Relaxed structures from a DFT study of C on Si's site at the perfect screw dislocation in Si (Fd-3m)

They can include metastable forms and reference structures, such as a clean host or a free molecule. Learned potentials proposed many of the starting structures, and made any amorphous part.

The defect in the dipole's cell (CSi575), relaxed in r2SCAN:
576
Lattice="20.3435 -18.8596 1.9249 19.8426 18.8596 -1.9245 0 0 15.3992" pbc="T T T"
Si 28.893 9.81 -0.961
Si 13.28 8.976 -0.683
Si 26.66 9.065 -0.736
Si 13.277 6.619 -0.621
Si 24.413 13.004 -0.574
Si 17.764 5.879 -0.458
Si 24.441 5.923 -0.536
Si 19.973 9.04 -0.491
Si 15.503 9.776 -0.548
Si 22.196 9.842 -0.535
Si 15.502 12.133 -0.513
Si 22.188 12.201 -0.482
Si 19.983 6.683 -0.45
Si 17.721 12.933 -0.44
Si 17.793 3.524 -0.319
Si 17.698 15.287 -0.307
Si 19.909 16.103 -0.288
Si 15.738 0.368 -0.026
Si 29.026 0.37 0.044
Si 39.049 0.384 0.016
Si 19.842 18.455 -0.041
Si 13.572 -0.45 0.051
Si 5.591 0.442 0.081
Si 24.649 -3.503 0.399
Si 13.505 -2.81 0.36
Si 5.484 2.787 0.359
Si 34.471 3.409 0.378
Si 26.871 -2.701 0.548
Si 32.233 2.541 0.471
Si 11.319 -3.702 0.643
Si 7.716 3.514 0.609
Si 11.308 -6.022 0.716
Si 7.709 5.891 0.705
Si 29.147 -6.648 0.837
Si 30.019 6.66 0.835
Si 30.022 9.02 0.914
Si 9.056 -6.69 1.04
Si 9.923 9.031 0.972
Si 27.781 5.947 1.139
Si 9.924 6.664 1.051
Si 31.34 -5.831 1.169
Si 27.779 3.611 1.191
Si 12.152 9.793 1.186
Si 25.55 9.839 1.237
Si 31.327 -3.43 1.257
Si 25.547 12.206 1.301
Si 6.761 -2.665 1.379
Si 12.203 2.683 1.353
Si 14.406 5.854 1.351
Si 16.631 6.649 1.442
Si 23.328 6.702 1.402
Si 16.623 9.006 1.394
Si 23.321 9.06 1.371
Si 18.846 9.807 1.435
Si 14.374 12.92 1.396
Si 4.543 -3.491 1.502
Si 33.577 -2.797 1.541
Si 25.581 2.781 1.51
Si 14.424 3.494 1.496
Si 21.107 5.902 1.482
Si 18.836 12.163 1.48
Si 21.055 12.966 1.467
Si 10.284 -0.548 1.605
Si 18.92 2.737 1.639
Si 21.133 3.546 1.614
Si 21.024 15.321 1.609
Si 33.373 -0.46 1.752
Si 25.584 0.426 1.803
Si 23.396 -0.382 1.894
Si 2.19 0.414 1.91
Si 12.404 0.357 1.885
Si 18.998 0.387 1.908
Si 35.631 0.353 1.889
Si 16.788 -0.427 1.958
Si 6.671 -0.339 2.03
Si 19.151 -16.124 2.181
Si 21.363 -15.308 2.203
Si 21.284 -3.539 2.209
Si 16.833 -2.782 2.188
Si 21.345 -12.952 2.333
Si 19.088 -6.705 2.338
Si 21.308 -5.895 2.349
Si 14.62 -3.588 2.291
Si 23.497 -2.723 2.257
Si 35.633 2.692 2.255
Si 4.357 3.575 2.286
Si 16.86 -12.245 2.37
Si 23.564 -12.147 2.409
Si 16.865 -9.879 2.421
Si 23.565 -9.789 2.442
Si 19.09 -9.066 2.38
Si 14.632 -5.944 2.419
Si 14.63 -13.069 2.455
Si 25.793 -6.626 2.519
Si 10.154 -2.773 2.511
Si 31.143 3.446 2.526
Si 12.414 -9.095 2.618
Si 25.785 -8.981 2.581
Si 12.417 -6.745 2.628
Si 28.05 -3.499 2.594
Si 28.03 -5.863 2.709
Si 28.88 0.487 2.704
Si 8.811 2.872 2.657
Si 31.151 5.819 2.679
Si 8.706 0.565 2.932
Si 28.896 9.819 2.893
Si 7.935 -5.871 3.033
Si 28.912 2.793 3.04
Si 11.056 5.859 3.045
Si 32.492 -6.706 3.099
Si 26.681 6.675 3.133
Si 26.673 9.043 3.131
Si 7.946 -3.5 3.154
Si 11.059 3.491 3.184
Si 13.277 6.654 3.231
Si 13.267 9.023 3.168
Si 30.254 -2.769 3.253
Si 24.45 5.919 3.318
Si 15.5 9.788 3.302
Si 22.193 9.835 3.311
Si 15.489 12.144 3.336
Si 24.41 12.993 3.264
Si 24.473 3.564 3.441
Si 17.757 5.871 3.388
Si 19.978 6.676 3.396
Si 19.971 9.033 3.356
Si 22.187 12.193 3.364
Si 17.709 12.944 3.411
Si 34.708 -3.586 3.455
Si 3.391 -2.721 3.485
Si 15.564 2.704 3.478
Si 17.782 3.514 3.525
Si 17.684 15.301 3.548
Si 36.918 -2.784 3.556
Si 22.26 2.762 3.556
Si 19.897 16.108 3.568
Si 26.83 -0.351 3.687
Si 3.234 -0.38 3.825
Si 36.834 -0.432 3.769
Si 15.609 0.361 3.831
Si 22.338 0.412 3.815
Si 39.052 0.381 3.827
Si 19.805 18.458 3.83
Si 13.383 -0.457 3.932
Si 20.134 -0.401 3.852
Si 32.491 0.341 3.855
Si 5.4 0.436 3.903
Si 22.49 -16.095 4.101
Si 18.013 -15.353 4.133
Si 17.956 -3.568 4.126
Si 20.17 -2.753 4.105
Si 24.643 -3.487 4.245
Si 13.49 -2.802 4.208
Si 30.377 -0.554 4.162
Si 5.469 2.796 4.212
Si 34.507 3.479 4.245
Si 17.998 -12.996 4.273
Si 24.685 -12.931 4.337
Si 20.22 -12.184 4.265
Si 20.218 -9.826 4.307
Si 15.756 -6.731 4.33
Si 22.439 -6.659 4.3
Si 17.975 -5.925 4.256
Si 13.532 -12.258 4.426
Si 15.754 -9.09 4.361
Si 22.441 -9.018 4.351
Si 24.662 -5.849 4.398
Si 26.864 -2.668 4.368
Si 32.288 2.667 4.374
Si 26.908 -12.147 4.509
Si 13.537 -9.901 4.494
Si 26.909 -9.792 4.523
Si 11.258 -3.528 4.457
Si 7.655 3.688 4.497
Si 11.266 -5.904 4.552
Si 7.668 6.008 4.572
Si 29.146 -6.682 4.702
Si 30.024 6.633 4.673
Si 29.138 -9.039 4.772
Si 9.927 9.033 4.83
Si 30.022 9 4.755
Si 9.051 -6.675 4.898
Si 9.92 6.674 4.9
Si 31.398 -6.018 5.033
Si 27.818 5.843 5.017
Si 31.412 -3.704 5.118
Si 27.831 3.456 5.107
Si 12.153 9.792 5.082
Si 25.539 9.853 5.076
Si 25.535 12.211 5.148
Si 6.771 -2.698 5.199
Si 12.213 2.655 5.229
Si 14.403 5.847 5.197
Si 23.323 6.701 5.247
Si 16.623 9.003 5.24
Si 23.317 9.058 5.219
Si 4.55 -3.507 5.339
Si 14.431 3.481 5.347
Si 21.102 5.903 5.327
Si 16.63 6.644 5.29
Si 18.847 9.807 5.281
Si 18.838 12.165 5.324
Si 14.377 12.918 5.263
Si 21.06 12.971 5.313
Si 33.595 -2.813 5.388
Si 25.592 2.772 5.372
Si 8.686 0.534 5.456
Si 18.913 2.737 5.481
Si 21.126 3.547 5.455
Si 21.035 15.328 5.453
Si 25.742 0.432 5.648
Si 33.662 -0.457 5.691
Si 6.567 -0.373 5.735
Si 18.986 0.384 5.722
Si 16.79 -0.432 5.755
Si 23.502 -0.375 5.756
Si 2.176 0.412 5.806
Si 35.822 0.359 5.772
Si 12.302 0.327 5.877
Si 19.152 -16.129 6.02
Si 21.367 -15.318 6.046
Si 16.827 -2.783 6.025
Si 14.616 -3.595 6.133
Si 21.297 -3.528 6.065
Si 23.516 -2.716 6.118
Si 35.668 2.699 6.101
Si 4.351 3.574 6.141
Si 21.348 -12.961 6.179
Si 16.878 -12.216 6.222
Si 19.098 -9.051 6.233
Si 19.095 -6.694 6.192
Si 21.316 -5.885 6.202
Si 14.657 -13.023 6.318
Si 23.568 -12.155 6.258
Si 16.876 -9.858 6.273
Si 23.564 -9.798 6.291
Si 14.632 -5.951 6.258
Si 12.408 -9.098 6.438
Si 25.79 -9.013 6.425
Si 12.409 -6.738 6.428
Si 25.787 -6.65 6.363
Si 28.012 -3.497 6.419
Si 8.819 2.758 6.365
Si 31.124 3.473 6.424
Si 10.163 -2.883 6.503
Si 31.137 5.843 6.546
Si 28.01 -5.863 6.554
Si 30.357 -0.579 6.674
Si 28.894 9.804 6.735
Si 10.267 -0.577 6.78
Si 7.919 -5.868 6.89
Si 11.04 5.852 6.89
Si 26.664 6.7 6.943
Si 32.494 -6.711 7.028
Si 7.916 -3.501 7.032
Si 30.257 -2.881 6.96
Si 11.028 3.483 7.007
Si 13.277 8.983 7.025
Si 26.663 9.054 6.956
Si 28.929 2.726 7.08
Si 13.275 6.624 7.082
Si 24.414 13 7.12
Si 17.764 5.878 7.238
Si 24.444 5.918 7.16
Si 19.985 6.681 7.246
Si 19.974 9.038 7.206
Si 15.503 9.774 7.152
Si 22.198 9.84 7.16
Si 15.501 12.13 7.186
Si 22.189 12.199 7.214
Si 34.699 -3.589 7.317
Si 3.411 -2.722 7.326
Si 15.581 2.712 7.333
Si 24.457 3.563 7.288
Si 17.719 12.935 7.261
Si 36.909 -2.782 7.423
Si 22.244 2.764 7.397
Si 17.795 3.523 7.377
Si 17.697 15.29 7.393
Si 19.908 16.104 7.413
Si 32.39 0.32 7.564
Si 22.306 0.411 7.625
Si 13.574 -0.45 7.747
Si 3.357 -0.377 7.681
Si 20.095 -0.402 7.68
Si 26.697 -0.37 7.726
Si 36.848 -0.434 7.698
Si 15.741 0.368 7.668
Si 39.042 0.384 7.719
Si 19.833 18.456 7.665
Si 5.585 0.441 7.782
Si 20.158 -2.752 7.949
Si 22.481 -16.093 7.961
Si 18.035 -15.341 7.981
Si 17.945 -3.563 7.972
Si 18.011 -12.986 8.121
Si 20.229 -12.179 8.112
Si 17.967 -5.92 8.106
Si 24.653 -3.501 8.103
Si 13.505 -2.811 8.057
Si 28.821 0.514 8.056
Si 5.481 2.787 8.059
Si 34.525 3.47 8.085
Si 24.686 -12.929 8.196
Si 20.223 -9.823 8.156
Si 15.752 -9.083 8.213
Si 22.444 -9.018 8.2
Si 15.747 -6.725 8.182
Si 22.44 -6.661 8.151
Si 24.663 -5.859 8.247
Si 32.308 2.646 8.203
Si 13.525 -12.235 8.282
Si 13.524 -9.87 8.344
Si 11.32 -3.704 8.341
Si 26.877 -2.693 8.258
Si 7.714 3.513 8.31
Si 26.902 -12.125 8.408
Si 26.907 -9.773 8.401
Si 11.308 -6.024 8.414
Si 7.708 5.89 8.407
Si 30.017 6.664 8.537
Si 29.142 -9.025 8.625
Si 29.141 -6.659 8.55
Si 30.023 9.023 8.614
Si 9.057 -6.694 8.738
Si 9.924 9.027 8.678
Si 9.923 6.661 8.754
Si 31.347 -5.873 8.911
Si 27.755 3.668 8.933
Si 27.769 5.989 8.863
Si 12.153 9.789 8.908
Si 25.551 9.837 8.93
Si 31.331 -3.491 9.032
Si 25.547 12.204 8.995
Si 6.761 -2.666 9.077
Si 12.204 2.681 9.051
Si 14.408 5.852 9.05
Si 16.633 6.647 9.14
Si 23.329 6.701 9.098
Si 16.625 9.004 9.093
Si 23.321 9.059 9.068
Si 18.848 9.805 9.132
Si 14.379 12.912 9.099
Si 4.544 -3.493 9.199
Si 33.572 -2.801 9.247
Si 25.567 2.793 9.223
Si 14.425 3.492 9.194
Si 21.107 5.901 9.179
Si 18.838 12.161 9.178
Si 21.057 12.965 9.165
Si 10.286 -0.549 9.303
Si 18.919 2.737 9.337
Si 21.132 3.545 9.311
Si 21.026 15.32 9.307
Si 33.424 -0.462 9.535
Si 25.506 0.439 9.539
Si 23.342 -0.381 9.616
Si 2.184 0.415 9.613
Si 12.407 0.356 9.582
Si 18.998 0.386 9.601
Si 35.66 0.359 9.63
Si 16.788 -0.428 9.653
Si 6.67 -0.34 9.727
Si 19.151 -16.123 9.879
Si 21.364 -15.306 9.902
Si 21.28 -3.538 9.909
Si 16.834 -2.781 9.885
Si 21.346 -12.95 10.032
Si 19.09 -6.699 10.038
Si 14.621 -3.588 9.989
Si 23.49 -2.721 9.957
Si 35.652 2.705 9.963
Si 4.356 3.577 9.986
Si 16.881 -12.22 10.07
Si 23.565 -12.145 10.109
Si 16.876 -9.862 10.121
Si 23.567 -9.785 10.142
Si 19.097 -9.056 10.081
Si 14.633 -5.943 10.118
Si 21.309 -5.892 10.051
Si 14.659 -13.027 10.158
Si 25.794 -6.617 10.221
Si 10.155 -2.775 10.209
Si 31.153 3.475 10.246
Si 12.415 -9.093 10.317
Si 25.787 -8.974 10.282
Si 12.418 -6.743 10.326
Si 28.048 -3.475 10.314
Si 28.032 -5.847 10.416
Si 8.811 2.87 10.356
Si 31.154 5.841 10.387
Si 8.707 0.563 10.63
Si 28.894 9.825 10.593
Si 7.936 -5.872 10.73
Si 28.826 0.541 10.66
Si 11.057 5.855 10.746
Si 32.494 -6.711 10.839
Si 28.904 2.86 10.78
Si 26.666 6.706 10.848
Si 26.666 9.065 10.838
Si 7.946 -3.501 10.851
Si 11.06 3.487 10.884
Si 13.281 6.645 10.934
Si 13.273 9.01 10.875
Si 30.237 -2.711 11.01
Si 24.442 5.928 11.023
Si 15.504 9.783 11.003
Si 22.195 9.834 11.009
Si 15.496 12.139 11.037
Si 24.411 12.992 10.962
Si 17.758 5.87 11.088
Si 19.979 6.675 11.094
Si 19.972 9.032 11.055
Si 22.188 12.192 11.062
Si 17.716 12.941 11.111
Si 34.715 -3.597 11.15
Si 3.394 -2.722 11.183
Si 15.565 2.702 11.176
Si 17.782 3.513 11.224
Si 24.459 3.574 11.15
Si 17.69 15.297 11.247
Si 36.921 -2.784 11.259
Si 22.248 2.767 11.26
Si 19.902 16.107 11.267
Si 26.75 -0.338 11.423
Si 3.236 -0.381 11.523
Si 36.838 -0.433 11.503
Si 15.611 0.359 11.529
Si 22.301 0.418 11.532
Si 39.055 0.383 11.545
Si 19.819 18.457 11.534
Si 13.384 -0.457 11.63
Si 20.109 -0.4 11.559
Si 5.402 0.436 11.601
Si 32.458 0.354 11.611
Si 22.489 -16.093 11.802
Si 18.027 -15.346 11.838
Si 17.953 -3.567 11.826
Si 20.165 -2.752 11.806
Si 24.63 -3.482 11.947
Si 13.491 -2.802 11.908
Si 5.47 2.796 11.911
Si 34.521 3.491 11.945
Si 18.006 -12.989 11.974
Si 24.686 -12.927 12.037
Si 20.226 -12.179 11.967
Si 20.222 -9.821 12.008
Si 15.756 -6.726 12.031
Si 22.441 -6.655 12.002
Si 17.974 -5.922 11.957
Si 13.539 -12.244 12.128
Si 15.758 -9.084 12.062
Si 22.444 -9.013 12.052
Si 24.662 -5.841 12.1
Si 26.843 -2.651 12.078
Si 30.375 -0.532 12.146
Si 32.303 2.689 12.083
Si 26.909 -12.142 12.21
Si 13.539 -9.891 12.196
Si 26.912 -9.785 12.224
Si 11.259 -3.527 12.157
Si 7.655 3.688 12.196
Si 11.267 -5.902 12.252
Si 7.669 6.008 12.271
Si 29.15 -6.671 12.404
Si 30.02 6.65 12.377
Si 29.14 -9.031 12.474
Si 9.929 9.032 12.527
Si 30.021 9.013 12.457
Si 9.051 -6.67 12.597
Si 9.921 6.673 12.598
Si 27.807 5.879 12.728
Si 31.384 -5.974 12.76
Si 27.818 3.504 12.816
Si 12.154 9.791 12.778
Si 25.535 9.864 12.784
Si 31.393 -3.64 12.865
Si 6.772 -2.698 12.898
Si 12.214 2.653 12.929
Si 14.407 5.84 12.897
Si 16.626 9.002 12.941
Si 23.314 9.064 12.922
Si 25.533 12.219 12.852
Si 4.551 -3.509 13.037
Si 14.433 3.475 13.048
Si 21.098 5.906 13.03
Si 16.632 6.643 12.991
Si 23.317 6.707 12.952
Si 18.85 9.805 12.981
Si 18.843 12.162 13.024
Si 14.381 12.917 12.96
Si 21.064 12.969 13.012
Si 33.603 -2.826 13.078
Si 25.586 2.782 13.075
Si 8.688 0.533 13.153
Si 18.909 2.738 13.184
Si 21.12 3.552 13.16
Si 21.038 15.326 13.152
Si 33.625 -0.484 13.411
Si 6.569 -0.373 13.433
Si 18.975 0.386 13.432
Si 25.697 0.438 13.373
Si 16.783 -0.431 13.46
Si 23.47 -0.372 13.466
Si 2.187 0.413 13.507
Si 35.789 0.355 13.499
Si 12.303 0.326 13.577
Si 19.158 -16.125 13.727
Si 21.372 -15.312 13.75
Si 16.826 -2.782 13.727
Si 14.616 -3.593 13.834
Si 21.289 -3.528 13.766
Si 23.504 -2.713 13.82
Si 35.661 2.694 13.807
Si 4.355 3.577 13.841
Si 21.354 -12.954 13.881
Si 16.884 -12.211 13.923
Si 19.1 -9.049 13.933
Si 19.094 -6.692 13.892
Si 21.314 -5.885 13.903
Si 14.663 -13.013 14.018
Si 23.575 -12.144 13.959
Si 16.879 -9.854 13.974
Si 23.576 -9.782 13.991
Si 14.632 -5.949 13.959
Si 12.408 -9.092 14.14
Si 25.805 -8.985 14.124
Si 12.409 -6.734 14.129
Si 25.813 -6.612 14.062
Si 28.063 -3.407 14.109
Si 8.82 2.757 14.063
Si 31.135 3.497 14.104
Si 28.047 -5.8 14.248
Si 10.164 -2.882 14.203
Si 31.142 5.859 14.242
C 30.402 -0.61 14.44
Si 10.268 -0.576 14.48
Si 7.919 -5.865 14.591
Si 30.279 -2.548 14.63
Si 11.041 5.851 14.588
Si 32.498 -6.711 14.723
Si 7.916 -3.499 14.732
Si 28.966 2.678 14.71
Si 11.028 3.482 14.706
Si 26.658 6.714 14.652
Si 34.705 -3.591 15.015
Si 3.413 -2.723 15.025
Si 15.581 2.711 15.036
Si 24.454 3.568 14.99
Si 36.915 -2.785 15.12
Si 22.242 2.766 15.099
Si 32.133 0.166 15.154
Si 22.297 0.414 15.337
Si 3.365 -0.378 15.38
Si 20.089 -0.402 15.388
Si 26.789 -0.384 15.366
Si 36.858 -0.437 15.395
Si 22.485 -16.092 15.662
Si 18.031 -15.345 15.685
Si 17.943 -3.562 15.674
Si 20.155 -2.752 15.653
Si 18.007 -12.991 15.823
Si 20.227 -12.181 15.813
Si 22.442 -6.662 15.849
Si 17.966 -5.92 15.807
Si 24.689 -12.925 15.895
Si 20.222 -9.825 15.856
Si 15.752 -9.082 15.913
Si 22.444 -9.018 15.899
Si 15.748 -6.724 15.883
Si 24.665 -5.859 15.945
Si 13.528 -12.23 15.98
Si 13.526 -9.866 16.045
Si 26.904 -12.12 16.105
Si 26.911 -9.766 16.097
Si 29.145 -9.017 16.318
